Relaxed structures: Fm-3m HfB12(100) on P4/nmm ZrSiSe(001)

1 cell of HfB12(100) on 2 of ZrSiSe(001), with [01-1] along [110]; the film is strained by −2.0% and −2.0% in the plane and +1.3% along its normal. The learned potential PET-MAD placed the film on the substrate, for up to three pairs of terminations. DFT then relaxed up to 6 Å on each side of the interface, with the rest of the substrate held and the rest of the film rigid, and the same atoms of each slab alone.

The interface (36 B, 3 Hf, 8 Se, 8 Si and 8 Zr atoms), relaxed in r2SCAN+rVV10:
63
Lattice="3.6095 3.6095 0 -3.6095 3.6095 0 0 0 40.32" pbc="T T F"
Se -1.807 3.612 6.569
Se 1.802 3.612 6.569
Zr -0.002 1.806 7.698
Zr -0.002 5.416 7.698
Si 1.801 1.804 9.843
Si -0.002 3.61 9.843
Si 3.607 3.61 9.843
Si 1.801 5.413 9.843
Zr -1.805 3.61 11.995
Zr 1.805 3.61 11.995
Se 0 1.805 13.029
Se 0 5.414 13.029
Se -1.805 3.61 15.192
Se 1.805 3.61 15.192
Zr 0 1.805 16.226
Zr 0 5.414 16.226
Si -0.001 0.001 18.381
Si -1.805 1.807 18.378
Si 1.804 1.807 18.39
Si 0 3.61 18.381
Zr -1.806 3.599 20.501
Zr 1.804 3.626 20.504
Se 0.025 1.809 21.611
Se -0.027 5.418 21.61
B -0.361 1.758 23.661
B 0.353 5.368 23.661
B -1.809 2.568 23.997
B 1.801 4.557 23.972
B 0.867 1.761 24.755
B -0.876 5.37 24.753
B 1.8 3.189 24.927
B -1.809 3.943 24.935
B 0.561 0.572 26.177
B 0.57 2.955 26.176
B -0.569 4.184 26.177
B -0.578 6.563 26.176
Hf 1.801 5.371 26.451
B 0.541 1.763 27.443
B -0.55 5.373 27.445
B 1.801 2.976 27.472
B -1.809 4.15 27.459
B -0.577 1.762 28.684
B -1.81 2.995 28.685
B 1.8 4.138 28.684
B 0.57 5.37 28.684
B 0.55 4.162 29.944
B 3.054 4.164 29.941
Hf -1.808 5.378 29.912
B -0.61 2.978 29.965
B 0.603 6.588 29.967
B -0.559 1.741 31.231
B 1.802 4.101 31.154
B 0.553 5.351 31.232
B -1.807 2.978 31.263
B 1.801 2.914 32.331
B 0.543 1.723 32.538
B -0.547 5.334 32.541
B -1.807 4.002 32.625
Hf 1.806 5.285 33.279
B 0.379 0.428 33.616
B -0.388 4.04 33.616
B 0.9 2.972 33.822
B 2.698 2.971 33.824

The strained slab of Fm-3m HfB12(100) alone (36 B and 3 Hf atoms), relaxed in r2SCAN+rVV10:
39
Lattice="3.6095 3.6095 0 -3.6095 3.6095 0 0 0 23.04" pbc="T T F"
B 1.797 4.537 6.548
B -0.434 1.752 6.573
B -1.813 2.586 6.579
B 0.419 5.361 6.572
B 0.885 1.76 7.457
B -0.901 5.37 7.457
B 1.797 3.196 7.598
B -1.812 3.932 7.613
B 0.579 2.971 8.848
B -3.043 4.17 8.849
B -0.582 4.17 8.849
B -0.594 6.58 8.848
Hf 1.797 5.379 9.144
B 0.529 1.765 10.105
B -0.544 5.375 10.106
B 1.797 2.959 10.167
B -1.812 4.169 10.153
B -0.581 1.765 11.344
B -1.813 2.998 11.345
B 1.797 4.14 11.345
B 0.566 5.373 11.344
B -0.613 2.981 12.625
B 0.546 4.165 12.604
B 3.05 4.167 12.601
Hf -1.812 5.381 12.572
B 0.6 6.59 12.627
B 1.799 4.104 13.814
B -0.562 1.744 13.891
B -1.81 2.981 13.923
B 0.55 5.353 13.892
B 1.798 2.916 14.991
B 0.539 1.726 15.198
B -0.55 5.337 15.201
B -1.811 4.005 15.285
Hf 1.803 5.288 15.939
B 0.375 0.431 16.276
B -0.391 4.043 16.276
B 0.897 2.975 16.482
B 2.694 2.974 16.484

The interface (36 B, 3 Hf, 8 Se, 8 Si and 8 Zr atoms), relaxed in r2SCAN+rVV10:
63
Lattice="3.6095 3.6095 0 -3.6095 3.6095 0 0 0 40.32" pbc="T T F"
Se -1.807 3.612 6.638
Se 1.802 3.612 6.638
Zr -0.002 1.806 7.767
Zr -0.002 5.416 7.767
Si 1.801 1.804 9.912
Si -0.002 3.61 9.912
Si 3.607 3.61 9.912
Si 1.801 5.413 9.912
Zr -1.805 3.61 12.064
Zr 1.805 3.61 12.064
Se 0 1.805 13.098
Se 0 5.414 13.098
Se -1.805 3.61 15.261
Se 1.805 3.61 15.261
Zr 0 1.805 16.295
Zr 0 5.414 16.295
Si 0 3.608 18.454
Si -1.801 5.41 18.456
Si 1.804 5.413 18.452
Si 0.003 7.215 18.457
Zr -1.807 3.589 20.586
Zr 1.802 3.614 20.565
Se 0.074 1.827 21.655
Se -0.082 5.378 21.789
B -0.668 4.97 23.934
B -1.806 1.907 24.046
B -1.78 3.656 24.002
B 2.784 4.188 24.215
Hf 0.513 2.729 24.319
B -0.776 6.342 25.066
B -3.065 4.052 25.187
B 0.533 5.091 25.183
B -1.948 2.791 25.505
B 1.824 2.748 26.44
B 0.564 1.548 26.491
B 0.561 3.985 26.489
B -0.712 2.766 26.623
B -0.594 1.49 27.809
B 1.83 3.927 27.757
B -0.595 4.032 27.814
B -1.785 5.198 27.772
Hf 0.618 6.37 27.996
B 0.611 1.529 29.077
B -0.623 2.761 29.076
B 1.845 2.76 29.077
B 0.611 3.991 29.077
B -1.747 2.76 30.297
B -2.998 3.971 30.279
B 0.613 5.156 30.281
B -0.637 6.369 30.296
Hf 0.611 2.758 31.329
B -1.765 3.955 31.568
B 2.988 3.952 31.568
B -0.623 5.176 31.567
B 1.848 5.177 31.567
B -2.999 4.199 32.791
B 0.612 4.928 32.788
B -2.095 2.76 32.973
B -0.29 6.367 32.974
B 0.609 1.938 33.789
B 0.615 3.58 33.783
B -0.779 2.761 33.863
B 2.005 2.752 33.861

The strained slab of Fm-3m HfB12(100) alone (36 B and 3 Hf atoms), relaxed in r2SCAN+rVV10:
39
Lattice="3.6095 3.6095 0 -3.6095 3.6095 0 0 0 23.04" pbc="T T F"
B -0.365 4.894 6.553
B 1.451 4.894 6.553
B -1.641 3.815 6.765
B 2.727 3.816 6.764
Hf 0.544 2.579 7.022
B -3.066 3.853 7.73
B -1.803 2.519 7.819
B -0.719 6.129 7.818
B 0.543 4.973 8.038
B 0.544 1.243 9.1
B -0.693 2.496 9.117
B 1.78 2.496 9.117
B 0.544 3.758 9.193
B -0.652 1.26 10.397
B -0.706 3.68 10.422
B 1.794 3.679 10.423
B -1.87 4.87 10.397
Hf 0.544 6.068 10.568
B 0.544 1.242 11.7
B -0.69 2.474 11.699
B 1.778 2.474 11.7
B 0.543 3.705 11.7
B -1.814 2.474 12.92
B -3.065 3.685 12.902
B 0.546 4.87 12.904
B -0.704 6.083 12.919
Hf 0.544 2.471 13.952
B -1.832 3.668 14.191
B 2.92 3.666 14.191
B -0.69 4.89 14.19
B 1.781 4.89 14.19
B -3.067 3.913 15.414
B 0.544 4.641 15.411
B -2.162 2.473 15.596
B -0.358 6.081 15.597
B 0.541 1.652 16.413
B 0.548 3.293 16.406
B -0.847 2.474 16.486
B 1.937 2.466 16.484
